Relaxed structures: La5Sn3O

In La5Sn3O, one Sn atom in 12 was replaced by Si, Mn or Bi. All runs used one cell of 36 atoms, in which the atoms and the lattice relaxed.

La5Sn3O (P63/mcm), relaxed in PBEsol:
{"group": "P6_3/mcm", "cell": {"a": 9.363, "c": 6.613}, "sites": [["La", "4d", "1/3", "2/3", 0], ["La", "6g", 0, 0.2208, 0.75], ["O", "2b", 0, 0, 0], ["Sn", "6g", 0, 0.3995, 0.25]]}

La5Sn3O (P63/mcm), relaxed in HSE06:
{"group": "P6_3/mcm", "cell": {"a": 9.426, "c": 6.808}, "sites": [["La", "4d", "1/3", "2/3", 0], ["La", "6g", 0, 0.2222, 0.25], ["O", "2b", 0, 0, 0], ["Sn", "6g", 0, 0.3992, 0.75]]}

Si substituting for Sn in La5Sn3O (P63/mcm), 1 in 12, relaxed in PBEsol:
{"group": "Amm2", "cell": {"a": 13.155, "b": 16.101, "c": 9.359}, "sites": [["La", "2a", 0, 0, 0.2118], ["La", "2b", 0.5, 0, 0.2224], ["La", "4c", 0.247, 0, 0.7769], ["La", "4d", 0, 0.1112, 0.8859], ["La", "4e", 0.5, 0.1096, 0.8903], ["La", "8f", 0.1151, 0.1555, 0.5011], ["La", "8f", 0.2492, 0.1121, 0.1096], ["La", "8f", 0.3769, 0.1697, 0.5022], ["O", "4c", 0.125, 0, 0.9996], ["O", "4c", 0.3736, 0, 0.9987], ["Si", "2a", 0, 0, 0.6207], ["Sn", "2b", 0.5, 0, 0.5984], ["Sn", "4c", 0.2554, 0, 0.3975], ["Sn", "4d", 0, 0.2013, 0.1985], ["Sn", "4e", 0.5, 0.1988, 0.2017], ["Sn", "8f", 0.2435, 0.2022, 0.7992]]}

Si substituting for Sn in La5Sn3O (P63/mcm), 1 in 12, relaxed in HSE06:
{"group": "Amm2", "cell": {"a": 13.586, "b": 16.226, "c": 9.408}, "sites": [["La", "2a", 0, 0, 0.2254], ["La", "2b", 0.5, 0, 0.2141], ["La", "4c", 0.2507, 0, 0.7778], ["La", "4d", 0, 0.1104, 0.8899], ["La", "4e", 0.5, 0.1116, 0.8826], ["La", "8f", 0.1253, 0.1693, 0.5009], ["La", "8f", 0.2514, 0.1122, 0.1105], ["La", "8f", 0.3795, 0.1575, 0.5022], ["O", "4c", 0.1255, 0, 0.9977], ["O", "4c", 0.3751, 0, 0.0007], ["Si", "2b", 0.5, 0, 0.6135], ["Sn", "2a", 0, 0, 0.5989], ["Sn", "4c", 0.2454, 0, 0.398], ["Sn", "4d", 0, 0.1994, 0.2008], ["Sn", "4e", 0.5, 0.2003, 0.1989], ["Sn", "8f", 0.2543, 0.201, 0.8002]]}

Mn substituting for Sn in La5Sn3O (P63/mcm), 1 in 12, spin-polarized, relaxed in PBEsol:
{"group": "Amm2", "cell": {"a": 13.069, "b": 16.169, "c": 9.336}, "sites": [["La", "2a", 0, 0, 0.2248], ["La", "2b", 0.5, 0, 0.2121], ["La", "4c", 0.2506, 0, 0.7774], ["La", "4d", 0, 0.1106, 0.8938], ["La", "4e", 0.5, 0.1086, 0.8788], ["La", "8f", 0.1247, 0.1672, 0.5039], ["La", "8f", 0.2522, 0.1121, 0.1107], ["La", "8f", 0.3855, 0.16, 0.5016], ["Mn", "2b", 0.5, 0, 0.5831], ["O", "4c", 0.1262, 0, 0.0047], ["O", "4c", 0.3744, 0, 0.9951], ["Sn", "2a", 0, 0, 0.6034], ["Sn", "4c", 0.2567, 0, 0.4035], ["Sn", "4d", 0, 0.1997, 0.2041], ["Sn", "4e", 0.5, 0.1981, 0.1942], ["Sn", "8f", 0.2554, 0.2024, 0.8021]]}

Mn substituting for Sn in La5Sn3O (P63/mcm), 1 in 12, spin-polarized, relaxed in HSE06 (doubtful):
{"group": "Amm2", "cell": {"a": 13.484, "b": 16.404, "c": 9.436}, "sites": [["La", "2a", 0, 0, 0.2202], ["La", "2b", 0.5, 0, 0.2097], ["La", "4c", 0.2504, 0, 0.7805], ["La", "4d", 0, 0.1125, 0.8907], ["La", "4e", 0.5, 0.1116, 0.8788], ["La", "8f", 0.1259, 0.1648, 0.5022], ["La", "8f", 0.2506, 0.1115, 0.1121], ["La", "8f", 0.3766, 0.1699, 0.4983], ["Mn", "2b", 0.5, 0, 0.5833], ["O", "4c", 0.1252, 0, 0.0086], ["O", "4c", 0.3703, 0, 0.0001], ["Sn", "2a", 0, 0, 0.6053], ["Sn", "4c", 0.2619, 0, 0.4057], ["Sn", "4d", 0, 0.1996, 0.2018], ["Sn", "4e", 0.5, 0.197, 0.1951], ["Sn", "8f", 0.2494, 0.1992, 0.8021]]}

Bi substituting for Sn in La5Sn3O (P63/mcm), 1 in 12, relaxed in PBEsol:
{"group": "Amm2", "cell": {"a": 13.193, "b": 16.258, "c": 9.373}, "sites": [["Bi", "2b", 0.5, 0, 0.5996], ["La", "2a", 0, 0, 0.221], ["La", "2b", 0.5, 0, 0.2201], ["La", "4c", 0.2492, 0, 0.7799], ["La", "4d", 0, 0.1106, 0.8894], ["La", "4e", 0.5, 0.1118, 0.8911], ["La", "8f", 0.1258, 0.1664, 0.4996], ["La", "8f", 0.2499, 0.1103, 0.1109], ["La", "8f", 0.3728, 0.1696, 0.4993], ["O", "4c", 0.1252, 0, 0.9993], ["O", "4c", 0.3763, 0, 0.9999], ["Sn", "2a", 0, 0, 0.6013], ["Sn", "4c", 0.2505, 0, 0.3994], ["Sn", "4d", 0, 0.1998, 0.1993], ["Sn", "4e", 0.5, 0.1992, 0.2002], ["Sn", "8f", 0.2493, 0.1989, 0.8005]]}

Bi substituting for Sn in La5Sn3O (P63/mcm), 1 in 12, relaxed in HSE06:
{"group": "Amm2", "cell": {"a": 13.563, "b": 16.364, "c": 9.436}, "sites": [["Bi", "2b", 0.5, 0, 0.6007], ["La", "2a", 0, 0, 0.2231], ["La", "2b", 0.5, 0, 0.2205], ["La", "4c", 0.2488, 0, 0.7785], ["La", "4d", 0, 0.1112, 0.8889], ["La", "4e", 0.5, 0.1122, 0.8914], ["La", "8f", 0.1253, 0.1664, 0.4998], ["La", "8f", 0.2498, 0.1112, 0.1117], ["La", "8f", 0.3739, 0.1693, 0.4991], ["O", "4c", 0.1259, 0, 0.9989], ["O", "4c", 0.3772, 0, 0.999], ["Sn", "2a", 0, 0, 0.6017], ["Sn", "4c", 0.2506, 0, 0.3988], ["Sn", "4d", 0, 0.1996, 0.1993], ["Sn", "4e", 0.5, 0.1991, 0.1998], ["Sn", "8f", 0.2497, 0.1989, 0.8006]]}
